Relaxed structures from a DFT study of these cases:
- a 2-atom Mo cluster on α-cristobalite SiO2(101) with 4.9 single silanols per nm²
- a single Mo adatom on α-cristobalite SiO2(101) with 4.9 single silanols per nm²
- a 3-atom Mo cluster on α-cristobalite SiO2(101) with 4.9 single silanols per nm²
- a 4-atom Mo cluster on α-cristobalite SiO2(101) with 4.9 single silanols per nm²
- a 5-atom Mo cluster on α-cristobalite SiO2(101) with 4.9 single silanols per nm²
- a 6-atom Mo cluster on α-cristobalite SiO2(101) with 4.9 single silanols per nm²

They can include metastable forms and reference structures, such as a clean host or a free molecule. Learned potentials proposed many of the starting structures, and made any amorphous part.

A slab (H16Mo4O64Si32), relaxed in PBEsol with the first 40 atoms held:
116
Lattice="12.8567 0 0 -2.0524 12.6918 0 0 0 26.8" pbc="T T F"
H 7.08 2.814 2
H 3.353 5.987 2
H -0.375 9.16 2
H 8.755 12.333 2
H 1.73 0.184 2.474
H 10.859 3.357 2.474
H 7.132 6.53 2.474
H 3.405 9.703 2.474
O 5.86 1.102 3.332
O 2.133 4.275 3.332
O 11.262 7.448 3.332
O 7.535 10.621 3.332
Si 6.589 2.542 3.355
Si 2.862 5.715 3.355
Si -0.866 8.888 3.355
Si 8.264 12.061 3.355
Si 2.254 0.294 3.843
O 9.267 0.518 3.774
Si 11.383 3.467 3.843
O 5.539 3.691 3.774
Si 7.656 6.64 3.843
O 1.812 6.864 3.774
Si 3.929 9.813 3.843
O 10.941 10.037 3.774
O 0 2.816 3.898
O 9.129 5.989 3.898
O 5.402 9.162 3.898
O 1.675 12.335 3.898
Si 5.232 0.017 4.345
O 2.383 1.84 4.29
Si 1.505 3.19 4.345
O 11.512 5.013 4.29
Si 10.634 6.363 4.345
O 7.785 8.186 4.29
Si 6.907 9.536 4.345
O 4.058 11.359 4.29
O 7.806 2.578 4.414
O 4.078 5.75 4.414
O 0.351 8.923 4.414
O 9.48 12.096 4.414
Si 9.104 1.715 4.869
O 10.412 2.675 4.883
Si 5.379 4.893 4.854
O 6.688 5.847 4.883
Si 1.654 8.068 4.854
O 2.964 9.018 4.883
Si 10.786 11.238 4.873
O -0.767 12.199 4.877
O 5.252 0.685 5.825
O 1.515 3.833 5.833
O 10.65 6.962 5.861
O 6.939 10.126 5.853
O 5.149 4.308 6.342
O 8.901 1.13 6.371
O 1.441 7.501 6.36
O 10.648 10.686 6.396
O 0.12 2.079 7.241
O 1.932 11.562 7.212
Si 4.659 0.345 7.291
Si 0.901 3.493 7.287
O 9.326 5.297 7.412
Si 10.079 6.73 7.362
Si 6.395 9.869 7.355
O 5.696 8.414 7.457
O 3.557 1.444 7.746
O -0.137 4.67 7.719
O 5.313 11.031 7.692
Si 5.737 4.416 7.85
Si 2.078 7.649 7.846
O 9.074 7.931 7.759
Si 9.439 1.273 7.903
O 7.215 3.759 7.92
O 3.54 6.977 7.917
Si -1.669 10.875 7.929
O 10.911 0.62 8.055
O -0.181 10.263 8.13
O 9.582 2.826 8.345
O 2.184 9.185 8.336
O 5.859 0.413 8.38
Si 12.422 1.079 8.412
O 2.101 3.491 8.38
Si 8.699 4.186 8.411
O 5.876 5.944 8.359
O 11.311 6.752 8.438
O 7.605 9.996 8.421
Si 1.376 10.592 8.402
O -1.573 12.433 8.368
Si 5.033 7.329 8.469
Si 3.422 2.663 8.823
O 4.762 3.553 8.809
Si -0.238 5.885 8.78
O 1.108 6.787 8.842
Si 5.081 12.195 8.798
O 8.429 0.474 8.898
Si 8.894 9.109 8.88
O 10.202 10.06 8.914
O 1.632 11.328 9.844
O 12.437 1.819 9.862
O 8.755 4.833 9.905
O 5.085 7.932 9.978
H 2.569 11.299 10.147
O 4.637 11.526 10.23
O 3.195 1.925 10.305
H 0.42 2.138 10.256
O -0.206 5.339 10.35
H 3.409 0.966 10.381
O 8.697 8.535 10.382
H 5.045 10.671 10.459
H 8.354 4.324 10.629
H -0.733 4.566 10.622
H 7.866 8.069 10.572
H 4.638 7.367 10.685
Mo 1.975 5.319 10.985
Mo 2.936 3.491 11.836
Mo 4.525 4.915 12.426
Mo 2.896 6.355 12.707

A slab (H16Mo4O64Si32), relaxed in rev-vdW-DF2 with the first 40 atoms held:
116
Lattice="12.8567 0 0 -2.0524 12.6918 0 0 0 26.8" pbc="T T F"
H 7.08 2.814 2
H 3.353 5.987 2
H -0.375 9.16 2
H 8.755 12.333 2
H 1.73 0.184 2.474
H 10.859 3.357 2.474
H 7.132 6.53 2.474
H 3.405 9.703 2.474
O 5.86 1.102 3.332
O 2.133 4.275 3.332
O 11.262 7.448 3.332
O 7.535 10.621 3.332
Si 6.589 2.542 3.355
Si 2.862 5.715 3.355
Si -0.866 8.888 3.355
Si 8.264 12.061 3.355
Si 2.254 0.294 3.843
O 9.267 0.518 3.774
Si 11.383 3.467 3.843
O 5.539 3.691 3.774
Si 7.656 6.64 3.843
O 1.812 6.864 3.774
Si 3.929 9.813 3.843
O 10.941 10.037 3.774
O 0 2.816 3.898
O 9.129 5.989 3.898
O 5.402 9.162 3.898
O 1.675 12.335 3.898
Si 5.232 0.017 4.345
O 2.383 1.84 4.29
Si 1.505 3.19 4.345
O 11.512 5.013 4.29
Si 10.634 6.363 4.345
O 7.785 8.186 4.29
Si 6.907 9.536 4.345
O 4.058 11.359 4.29
O 7.806 2.578 4.414
O 4.078 5.75 4.414
O 0.351 8.923 4.414
O 9.48 12.096 4.414
Si 9.103 1.712 4.872
O 10.414 2.674 4.893
Si 5.378 4.89 4.86
O 6.69 5.846 4.893
Si 1.652 8.064 4.861
O 2.964 9.019 4.893
Si 10.783 11.234 4.878
O -0.766 12.197 4.888
O 5.256 0.678 5.833
O 1.51 3.841 5.836
O 6.946 10.15 5.848
O 10.652 6.982 5.855
O 5.148 4.289 6.347
O 8.886 1.107 6.366
O 1.437 7.473 6.36
O 10.62 10.658 6.391
O 1.918 11.553 7.226
Si 4.659 0.333 7.3
O 0.152 2.062 7.253
Si 0.901 3.499 7.297
Si 6.378 9.869 7.341
O 9.339 5.275 7.374
Si 10.067 6.728 7.35
O 5.683 8.402 7.391
O 3.551 1.438 7.747
O -0.159 4.658 7.739
O 5.287 11.024 7.691
Si 2.086 7.617 7.845
O 9.034 7.909 7.753
Si 9.454 1.243 7.89
O 7.232 3.731 7.921
Si 5.756 4.403 7.85
O 3.548 6.934 7.919
Si -1.673 10.827 7.919
O 10.928 0.577 8.009
O -0.189 10.185 8.079
O 9.617 2.803 8.321
O 5.909 5.94 8.343
O 2.21 9.16 8.32
O 5.847 0.399 8.409
Si 12.438 1.033 8.395
O 2.11 3.521 8.386
Si 8.729 4.162 8.389
O 11.296 6.763 8.433
Si 5.051 7.321 8.433
O 7.574 9.98 8.432
Si 1.359 10.546 8.388
O -1.545 12.39 8.352
Si 3.425 2.671 8.808
O 4.771 3.556 8.821
Si -0.259 5.887 8.793
O 1.104 6.773 8.849
Si 5.082 12.185 8.816
O 8.441 0.459 8.896
Si 8.867 9.088 8.883
O 10.186 10.03 8.913
O 12.42 1.751 9.861
O 8.803 4.828 9.882
O 5.123 7.968 9.929
O 1.549 11.263 9.853
H 2.448 11.186 10.234
H 0.396 2.012 10.3
O 3.166 1.994 10.319
O 4.679 11.517 10.261
H 3.438 1.059 10.448
O -0.243 5.367 10.371
O 8.675 8.503 10.385
H 5.129 10.692 10.514
H 8.403 4.344 10.62
H 7.854 8.018 10.573
H 12.03 4.65 10.673
H 4.68 7.449 10.664
Mo 1.972 5.427 11.079
Mo 2.963 3.596 11.896
Mo 4.568 5.035 12.48
Mo 2.929 6.474 12.801

A slab (H16Mo5O64Si32), relaxed in r2SCAN+rVV10 with the first 40 atoms held:
117
Lattice="12.8567 0 0 -2.0524 12.6918 0 0 0 26.8" pbc="T T F"
H 7.08 2.814 2
H 3.353 5.987 2
H -0.375 9.16 2
H 8.755 12.333 2
H 1.73 0.184 2.474
H 10.859 3.357 2.474
H 7.132 6.53 2.474
H 3.405 9.703 2.474
O 5.86 1.102 3.332
O 2.133 4.275 3.332
O 11.262 7.448 3.332
O 7.535 10.621 3.332
Si 6.589 2.542 3.355
Si 2.862 5.715 3.355
Si -0.866 8.888 3.355
Si 8.264 12.061 3.355
Si 2.254 0.294 3.843
O 9.267 0.518 3.774
Si 11.383 3.467 3.843
O 5.539 3.691 3.774
Si 7.656 6.64 3.843
O 1.812 6.864 3.774
Si 3.929 9.813 3.843
O 10.941 10.037 3.774
O 0 2.816 3.898
O 9.129 5.989 3.898
O 5.402 9.162 3.898
O 1.675 12.335 3.898
Si 5.232 0.017 4.345
O 2.383 1.84 4.29
Si 1.505 3.19 4.345
O 11.512 5.013 4.29
Si 10.634 6.363 4.345
O 7.785 8.186 4.29
Si 6.907 9.536 4.345
O 4.058 11.359 4.29
O 7.806 2.578 4.414
O 4.078 5.75 4.414
O 0.351 8.923 4.414
O 9.48 12.096 4.414
Si 9.104 1.718 4.846
Si 5.379 4.89 4.841
O 10.404 2.677 4.864
O 6.679 5.849 4.864
Si 1.655 8.065 4.854
O 2.953 9.024 4.863
Si 10.78 11.238 4.854
O -0.775 12.194 4.863
O 5.252 0.677 5.814
O 1.514 3.822 5.835
O 10.643 6.993 5.833
O 6.887 10.215 5.81
O 8.906 1.117 6.329
O 5.208 4.253 6.314
O 1.508 7.476 6.352
O 10.598 10.654 6.35
Si 4.623 0.436 7.274
O 0.048 2.195 7.276
Si 0.849 3.597 7.289
Si 10.033 6.811 7.312
O 5.511 8.621 7.348
Si 6.287 10.039 7.294
O 1.814 11.703 7.276
O 9.227 5.409 7.378
O 3.574 1.626 7.61
O -0.117 4.836 7.65
O 9.033 8.03 7.652
O 5.27 11.224 7.688
Si 9.451 1.342 7.836
Si 5.758 4.546 7.807
Si 2.02 7.705 7.876
Si -1.717 10.88 7.864
O 10.896 0.663 8.031
O 7.201 3.871 8.045
O 5.899 6.133 8.008
O 9.634 2.922 8.137
O 3.491 7.08 8.122
O -0.251 10.243 8.056
O 2.151 9.274 8.213
O -1.585 12.451 8.207
Si 5.036 7.45 8.35
O 7.516 10.081 8.338
O 5.795 0.535 8.374
Si 12.417 1.088 8.362
O 2.018 3.565 8.415
Si 8.737 4.233 8.364
O 11.216 6.825 8.41
Si 1.285 10.625 8.373
Si 3.368 2.761 8.729
O 8.395 0.672 8.847
O 4.646 3.802 8.759
Si -0.313 5.98 8.789
O 0.971 6.954 8.843
Si 8.796 9.196 8.756
Si 5.059 12.385 8.805
O 10.109 10.128 8.863
O 12.512 1.691 9.86
O 8.928 4.711 9.942
O 5.347 7.955 9.897
O 1.426 11.236 9.865
H 6.244 8.319 10.03
O -0.646 5.337 10.241
O 8.32 8.563 10.181
O 4.794 11.677 10.239
H 0.487 1.635 10.339
O 3.27 2.209 10.257
H 9.844 4.667 10.264
H 2.295 11.196 10.279
H 4.034 1.722 10.632
H 8.827 7.876 10.621
H 0.095 5.016 10.772
Mo 4.939 4.134 10.965
H 4.783 12.289 10.992
Mo 7.242 4.433 11.603
Mo 5.117 6.43 11.651
Mo 3.265 5.678 12.11
Mo 6.637 2.559 12.198

A slab (H16Mo5O64Si32), relaxed in r2SCAN+rVV10 with the first 40 atoms held:
117
Lattice="12.8567 0 0 -2.0524 12.6918 0 0 0 26.8" pbc="T T F"
H 7.08 2.814 2
H 3.353 5.987 2
H -0.375 9.16 2
H 8.755 12.333 2
H 1.73 0.184 2.474
H 10.859 3.357 2.474
H 7.132 6.53 2.474
H 3.405 9.703 2.474
O 5.86 1.102 3.332
O 2.133 4.275 3.332
O 11.262 7.448 3.332
O 7.535 10.621 3.332
Si 6.589 2.542 3.355
Si 2.862 5.715 3.355
Si -0.866 8.888 3.355
Si 8.264 12.061 3.355
Si 2.254 0.294 3.843
O 9.267 0.518 3.774
Si 11.383 3.467 3.843
O 5.539 3.691 3.774
Si 7.656 6.64 3.843
O 1.812 6.864 3.774
Si 3.929 9.813 3.843
O 10.941 10.037 3.774
O 0 2.816 3.898
O 9.129 5.989 3.898
O 5.402 9.162 3.898
O 1.675 12.335 3.898
Si 5.232 0.017 4.345
O 2.383 1.84 4.29
Si 1.505 3.19 4.345
O 11.512 5.013 4.29
Si 10.634 6.363 4.345
O 7.785 8.186 4.29
Si 6.907 9.536 4.345
O 4.058 11.359 4.29
O 7.806 2.578 4.414
O 4.078 5.75 4.414
O 0.351 8.923 4.414
O 9.48 12.096 4.414
Si 9.099 1.718 4.849
Si 5.373 4.892 4.845
Si 1.653 8.067 4.846
O 10.41 2.664 4.869
O 6.682 5.841 4.868
O 2.954 9.025 4.862
Si 10.78 11.238 4.858
O -0.775 12.195 4.864
O 5.268 0.676 5.82
O 1.485 3.821 5.827
O 10.716 6.96 5.85
O 6.953 10.174 5.822
O 8.837 1.141 6.333
O 5.127 4.318 6.337
O 1.497 7.486 6.341
O 10.606 10.668 6.361
O 5.591 8.409 7.207
O 1.838 11.625 7.189
Si 4.67 0.343 7.272
Si 0.942 3.598 7.328
O 9.395 5.22 7.268
Si 10.137 6.662 7.331
Si 6.336 9.846 7.269
O 0.228 2.146 7.425
O 3.619 1.488 7.721
O 9.062 7.833 7.663
O 5.278 11 7.656
Si 9.424 1.258 7.834
Si 5.75 4.469 7.821
O -0.041 4.78 7.763
O 10.911 0.639 7.853
O 7.219 3.829 7.854
Si 2.012 7.7 7.854
Si -1.743 10.828 7.894
O 3.483 7.061 8.105
O -0.251 10.237 8.078
O 2.16 9.261 8.247
O 9.548 2.8 8.313
O 2.247 3.651 8.296
Si 8.715 4.196 8.325
O 5.856 6.01 8.278
Si 1.29 10.615 8.339
O -1.646 12.379 8.337
O 5.852 0.36 8.37
Si 12.383 1.042 8.387
Si 5.041 7.402 8.357
O 7.518 9.865 8.368
O 11.247 6.702 8.506
Si 3.48 2.731 8.721
O 8.448 0.423 8.823
O 4.805 3.629 8.841
O 0.979 6.955 8.846
Si 8.828 8.996 8.761
O 10.101 9.991 8.837
Si 5.092 12.162 8.766
Si -0.386 5.745 9.072
H 11.301 3.552 9.478
O 8.676 4.853 9.81
O 5.255 8.102 9.813
O 1.486 11.337 9.792
O 12.189 1.62 9.885
O 11.351 4.429 9.895
O 3.115 2.157 10.248
H 9.571 4.811 10.194
H 6.154 8.049 10.169
O 8.445 8.334 10.202
H 2.383 11.293 10.153
O 4.714 11.495 10.203
H 3.166 1.2 10.384
H 0.032 2.121 10.371
H 8.832 7.475 10.397
H 5.064 10.615 10.378
Mo 1.505 6.086 10.798
Mo -0.042 4.576 11.447
Mo 2.09 3.695 11.597
Mo 1.763 6.032 13.127
Mo 1.255 3.949 13.708

A slab (H16Mo5O64Si32), relaxed in r2SCAN+rVV10 with the first 40 atoms held:
117
Lattice="12.8567 0 0 -2.0524 12.6918 0 0 0 26.8" pbc="T T F"
H 7.08 2.814 2
H 3.353 5.987 2
H -0.375 9.16 2
H 8.755 12.333 2
H 1.73 0.184 2.474
H 10.859 3.357 2.474
H 7.132 6.53 2.474
H 3.405 9.703 2.474
O 5.86 1.102 3.332
O 2.133 4.275 3.332
O 11.262 7.448 3.332
O 7.535 10.621 3.332
Si 6.589 2.542 3.355
Si 2.862 5.715 3.355
Si -0.866 8.888 3.355
Si 8.264 12.061 3.355
Si 2.254 0.294 3.843
O 9.267 0.518 3.774
Si 11.383 3.467 3.843
O 5.539 3.691 3.774
Si 7.656 6.64 3.843
O 1.812 6.864 3.774
Si 3.929 9.813 3.843
O 10.941 10.037 3.774
O 0 2.816 3.898
O 9.129 5.989 3.898
O 5.402 9.162 3.898
O 1.675 12.335 3.898
Si 5.232 0.017 4.345
O 2.383 1.84 4.29
Si 1.505 3.19 4.345
O 11.512 5.013 4.29
Si 10.634 6.363 4.345
O 7.785 8.186 4.29
Si 6.907 9.536 4.345
O 4.058 11.359 4.29
O 7.806 2.578 4.414
O 4.078 5.75 4.414
O 0.351 8.923 4.414
O 9.48 12.096 4.414
Si 5.376 4.891 4.848
Si 1.652 8.063 4.84
Si 9.105 1.718 4.853
O 10.406 2.675 4.863
O 6.677 5.85 4.864
O 2.952 9.021 4.863
Si 10.784 11.238 4.854
O -0.775 12.197 4.861
O 5.243 0.696 5.806
O 1.521 3.837 5.824
O 10.634 6.993 5.836
O 6.912 10.165 5.834
O 8.916 1.133 6.347
O 5.176 4.301 6.337
O 1.477 7.433 6.315
O 10.638 10.652 6.351
Si 4.594 0.531 7.267
O 0.069 2.216 7.282
Si 0.866 3.618 7.278
O 9.146 5.388 7.284
Si 9.96 6.783 7.288
Si 6.29 9.984 7.309
O 1.737 11.822 7.303
O 5.485 8.582 7.372
O 3.602 1.749 7.608
O -0.137 4.847 7.604
O 9.002 8.033 7.64
O 5.288 11.208 7.64
Si 2.01 7.752 7.808
Si 9.438 1.369 7.865
Si 5.703 4.522 7.851
Si -1.722 10.905 7.877
O 2.16 9.343 7.98
O 10.895 0.722 8.083
O 7.148 3.85 8.062
O 3.447 7.07 8.062
O -0.252 10.287 8.144
O 9.573 2.943 8.192
O 5.868 6.1 8.166
O -1.598 12.477 8.196
Si 1.297 10.657 8.331
O 5.791 0.548 8.353
Si 12.429 1.125 8.382
O 2.022 3.664 8.404
Si 8.675 4.274 8.371
O 11.121 6.744 8.42
Si 4.984 7.424 8.377
O 7.464 10.001 8.415
Si -0.369 5.967 8.735
Si 5.04 12.368 8.744
Si 3.364 2.853 8.78
O 0.881 7.044 8.764
Si 8.805 9.169 8.787
O 10.077 10.16 8.838
O 8.387 0.63 8.856
O 4.646 3.83 8.856
O 12.567 1.724 9.876
O 8.78 4.859 9.874
O 5.178 7.928 9.943
O 1.66 11.189 9.859
H 2.607 11.409 9.985
O 3.036 2.154 10.206
O 8.494 8.518 10.239
O 4.569 11.725 10.17
H 0.584 1.759 10.281
H 9.631 4.864 10.323
O -0.462 5.408 10.256
H 6.087 7.864 10.279
H 5.077 11.031 10.602
H 3.75 1.812 10.749
H 0.358 5.046 10.672
H 9.249 8.253 10.782
Mo 1.135 7.42 10.97
Mo 3.446 7.666 11.587
Mo 1.31 9.716 11.652
Mo 2.828 5.769 12.088
Mo -0.559 8.999 12.073

A slab (H16Mo5O64Si32), relaxed in r2SCAN+rVV10 with the first 40 atoms held:
117
Lattice="12.8567 0 0 -2.0524 12.6918 0 0 0 26.8" pbc="T T F"
H 7.08 2.814 2
H 3.353 5.987 2
H -0.375 9.16 2
H 8.755 12.333 2
H 1.73 0.184 2.474
H 10.859 3.357 2.474
H 7.132 6.53 2.474
H 3.405 9.703 2.474
O 5.86 1.102 3.332
O 2.133 4.275 3.332
O 11.262 7.448 3.332
O 7.535 10.621 3.332
Si 6.589 2.542 3.355
Si 2.862 5.715 3.355
Si -0.866 8.888 3.355
Si 8.264 12.061 3.355
Si 2.254 0.294 3.843
O 9.267 0.518 3.774
Si 11.383 3.467 3.843
O 5.539 3.691 3.774
Si 7.656 6.64 3.843
O 1.812 6.864 3.774
Si 3.929 9.813 3.843
O 10.941 10.037 3.774
O 0 2.816 3.898
O 9.129 5.989 3.898
O 5.402 9.162 3.898
O 1.675 12.335 3.898
Si 5.232 0.017 4.345
O 2.383 1.84 4.29
Si 1.505 3.19 4.345
O 11.512 5.013 4.29
Si 10.634 6.363 4.345
O 7.785 8.186 4.29
Si 6.907 9.536 4.345
O 4.058 11.359 4.29
O 7.806 2.578 4.414
O 4.078 5.75 4.414
O 0.351 8.923 4.414
O 9.48 12.096 4.414
Si 9.106 1.72 4.845
Si 1.645 8.064 4.847
Si 10.774 11.238 4.841
O 10.408 2.676 4.864
Si 5.379 4.894 4.858
O 6.681 5.851 4.862
O 2.955 9.012 4.868
O -0.774 12.187 4.867
O 5.3 0.618 5.849
O 1.55 3.814 5.83
O 10.669 7.017 5.822
O 6.91 10.176 5.823
O 8.935 1.123 6.335
O 1.39 7.476 6.328
O 10.518 10.652 6.323
O 5.221 4.34 6.368
O 0.189 2.059 7.228
O 9.337 5.261 7.216
Si 4.751 0.338 7.346
Si 0.942 3.491 7.284
Si 10.094 6.683 7.285
Si 6.38 9.932 7.323
O 1.968 11.584 7.322
O 5.667 8.482 7.397
O 3.686 1.508 7.702
O -0.11 4.65 7.675
O 9.038 7.817 7.746
Si 9.479 1.322 7.837
O 3.486 6.986 7.825
Si 1.995 7.599 7.821
O -0.208 10.154 7.77
Si -1.678 10.793 7.789
O 5.385 11.104 7.764
Si 5.742 4.505 7.897
O 10.945 0.671 8.063
O 7.229 3.903 8.077
O 9.626 2.877 8.24
O -1.572 12.334 8.246
Si 12.498 1.016 8.346
O 2.118 9.142 8.292
O 7.675 9.991 8.302
Si 1.263 10.523 8.32
O 2.119 3.505 8.388
Si 8.776 4.244 8.354
O 5.834 6.053 8.358
O 11.289 6.718 8.371
Si 4.948 7.404 8.374
O 5.906 0.397 8.477
Si 8.913 9.075 8.731
Si 3.454 2.683 8.789
O 4.725 3.679 8.841
Si -0.281 5.825 8.773
O 1.035 6.761 8.821
O 10.254 9.951 8.821
O 8.453 0.582 8.851
Si 5.04 12.091 9.039
H 3.845 9.952 9.532
O -0.193 1.671 9.828
O 8.986 4.923 9.82
O 4.714 8.034 9.848
O 1.112 11.111 9.822
O 3.833 10.867 9.868
H 0.671 1.557 10.243
H 9.88 4.856 10.183
O -0.664 5.189 10.222
H 1.986 11.173 10.24
O 3.106 2.082 10.262
O 8.519 8.575 10.268
H 5.403 8.505 10.371
H -0.23 4.369 10.473
H 8.857 7.726 10.579
H 3.75 1.498 10.668
Mo 8.908 0.025 10.905
Mo 5.248 11.136 11.442
Mo 7.35 10.216 11.462
Mo 8.009 0.52 12.946
Mo 7.327 11.501 13.38

A slab (H16Mo5O64Si32), relaxed in r2SCAN+rVV10 with the first 40 atoms held:
117
Lattice="12.8567 0 0 -2.0524 12.6918 0 0 0 26.8" pbc="T T F"
H 7.08 2.814 2
H 3.353 5.987 2
H -0.375 9.16 2
H 8.755 12.333 2
H 1.73 0.184 2.474
H 10.859 3.357 2.474
H 7.132 6.53 2.474
H 3.405 9.703 2.474
O 5.86 1.102 3.332
O 2.133 4.275 3.332
O 11.262 7.448 3.332
O 7.535 10.621 3.332
Si 6.589 2.542 3.355
Si 2.862 5.715 3.355
Si -0.866 8.888 3.355
Si 8.264 12.061 3.355
Si 2.254 0.294 3.843
O 9.267 0.518 3.774
Si 11.383 3.467 3.843
O 5.539 3.691 3.774
Si 7.656 6.64 3.843
O 1.812 6.864 3.774
Si 3.929 9.813 3.843
O 10.941 10.037 3.774
O 0 2.816 3.898
O 9.129 5.989 3.898
O 5.402 9.162 3.898
O 1.675 12.335 3.898
Si 5.232 0.017 4.345
O 2.383 1.84 4.29
Si 1.505 3.19 4.345
O 11.512 5.013 4.29
Si 10.634 6.363 4.345
O 7.785 8.186 4.29
Si 6.907 9.536 4.345
O 4.058 11.359 4.29
O 7.806 2.578 4.414
O 4.078 5.75 4.414
O 0.351 8.923 4.414
O 9.48 12.096 4.414
Si 9.102 1.728 4.822
Si 5.375 4.894 4.844
O 10.412 2.67 4.869
O 6.685 5.84 4.866
Si 1.651 8.065 4.856
O 2.955 9.018 4.863
Si 10.775 11.235 4.859
O -0.776 12.19 4.866
O 5.278 0.681 5.805
O 6.896 10.202 5.826
O 1.583 3.774 5.856
O 10.69 6.932 5.853
O 8.841 1.15 6.298
O 5.163 4.322 6.343
O 1.483 7.482 6.355
O 10.561 10.657 6.353
O 5.839 8.31 7.239
O 2.039 11.487 7.187
Si 4.813 0.235 7.278
Si 6.47 9.806 7.339
O 0.52 1.942 7.401
Si 1.143 3.429 7.37
O 9.686 5.026 7.396
Si 10.264 6.541 7.359
O 11.081 0.689 7.614
Si 9.549 1.146 7.725
O 7.373 3.841 7.711
O 3.732 1.341 7.785
Si 5.878 4.422 7.787
O 0.064 4.521 7.848
Si 2.108 7.607 7.848
O 9.123 7.575 7.829
O -0.16 10.177 7.824
O 3.616 7.035 7.891
Si -1.678 10.704 7.853
O 5.418 10.801 8.018
O 6.08 0.264 8.253
Si 12.508 0.95 8.331
Si 5.134 7.338 8.321
O 2.17 9.139 8.346
O 7.785 9.81 8.273
Si 1.339 10.524 8.295
O 2.407 3.494 8.399
Si 8.825 4.079 8.377
O 5.926 5.928 8.352
O 11.518 6.667 8.36
O -1.667 12.212 8.439
O 9.506 2.596 8.489
O 8.745 0.162 8.716
Si 3.68 2.594 8.783
O 5.036 3.474 8.811
Si 8.963 8.859 8.803
O 10.32 9.735 8.819
Si -0.088 5.773 8.872
O 1.219 6.716 8.852
Si 5.128 12.045 9.08
O 1.322 11.263 9.74
O 12.374 1.684 9.776
O 8.781 4.765 9.843
O 5.172 8.049 9.795
H 4.275 10.018 10.098
O 4.051 10.965 10.144
H 6.043 8.096 10.211
H 2.203 11.236 10.157
O 3.708 2.048 10.35
O 8.509 8.336 10.278
H 11.753 1.348 10.44
O -0.305 5.245 10.382
H 3.218 1.238 10.544
H -0.611 4.34 10.49
H 8.859 7.48 10.546
Mo 8.548 1.238 10.634
H 8.396 4.237 10.573
Mo 5.98 1.829 11.035
Mo 4.789 12.499 11.532
Mo 9.021 0.867 12.752
Mo 7.27 2.333 12.863

A slab (H16Mo5O64Si32), relaxed in r2SCAN+rVV10 with the first 40 atoms held:
117
Lattice="12.8567 0 0 -2.0524 12.6918 0 0 0 26.8" pbc="T T F"
H 7.08 2.814 2
H 3.353 5.987 2
H -0.375 9.16 2
H 8.755 12.333 2
H 1.73 0.184 2.474
H 10.859 3.357 2.474
H 7.132 6.53 2.474
H 3.405 9.703 2.474
O 5.86 1.102 3.332
O 2.133 4.275 3.332
O 11.262 7.448 3.332
O 7.535 10.621 3.332
Si 6.589 2.542 3.355
Si 2.862 5.715 3.355
Si -0.866 8.888 3.355
Si 8.264 12.061 3.355
Si 2.254 0.294 3.843
O 9.267 0.518 3.774
Si 11.383 3.467 3.843
O 5.539 3.691 3.774
Si 7.656 6.64 3.843
O 1.812 6.864 3.774
Si 3.929 9.813 3.843
O 10.941 10.037 3.774
O 0 2.816 3.898
O 9.129 5.989 3.898
O 5.402 9.162 3.898
O 1.675 12.335 3.898
Si 5.232 0.017 4.345
O 2.383 1.84 4.29
Si 1.505 3.19 4.345
O 11.512 5.013 4.29
Si 10.634 6.363 4.345
O 7.785 8.186 4.29
Si 6.907 9.536 4.345
O 4.058 11.359 4.29
O 7.806 2.578 4.414
O 4.078 5.75 4.414
O 0.351 8.923 4.414
O 9.48 12.096 4.414
Si 9.099 1.719 4.845
Si 5.38 4.894 4.849
Si 1.647 8.058 4.845
O 10.405 2.67 4.863
O 6.679 5.853 4.862
O 2.948 9.019 4.866
Si 10.78 11.236 4.853
O -0.771 12.187 4.86
O 5.213 0.634 5.842
O 1.596 3.878 5.798
O 10.656 7.012 5.828
O 6.929 10.178 5.83
O 8.832 1.142 6.326
O 1.442 7.407 6.309
O 10.627 10.631 6.348
O 5.234 4.315 6.353
O 0.065 2.278 7.139
Si 0.89 3.648 7.225
Si 4.669 0.488 7.349
O 9.233 5.432 7.337
Si 10.061 6.82 7.312
O 5.492 8.594 7.329
Si 6.301 9.992 7.302
O -0.094 4.886 7.539
O 1.861 11.764 7.52
O 3.655 1.697 7.702
O 9.113 8.081 7.687
O 5.321 11.224 7.657
O 10.924 0.69 7.833
Si 9.468 1.361 7.799
Si 1.995 7.628 7.811
Si -1.667 11.005 7.827
Si 5.763 4.575 7.863
O 3.469 7.003 7.996
O -1.532 12.595 7.962
O 9.616 2.935 8.137
O 7.211 3.922 8.13
O 2.15 9.214 8.059
O -0.239 10.28 8.071
O 5.908 6.148 8.189
Si 12.412 1.194 8.251
O 5.899 0.578 8.39
O 2.041 3.645 8.374
Si 8.765 4.284 8.39
O 11.243 6.836 8.417
Si 4.974 7.456 8.361
O 7.493 10.01 8.404
Si 1.312 10.538 8.403
Si 3.406 2.892 8.76
O 4.679 3.873 8.847
Si -0.31 5.934 8.751
O 0.974 6.923 8.85
Si 8.853 9.238 8.777
Si 5.133 12.377 8.785
O 8.495 0.625 8.867
O 10.104 10.308 8.864
O 12.492 1.885 9.69
O 8.982 4.821 9.906
O 5.021 8.016 9.882
O 1.576 10.774 10.023
O -0.646 5.144 10.129
H -0.34 4.229 10.214
H 9.894 4.838 10.225
O 4.747 11.728 10.227
O 3.119 2.309 10.279
H 5.862 7.997 10.346
O 8.648 8.692 10.295
H 2.505 10.901 10.284
H 9.22 7.993 10.626
H 5.444 11.332 10.756
H 3.863 2.126 10.865
Mo 10.56 11.335 10.94
Mo 1.401 0.934 11.021
Mo 11.857 0.727 11.473
Mo -0.064 11.443 11.465
Mo 0.673 0.352 13.07
H 11.568 0.487 13.295
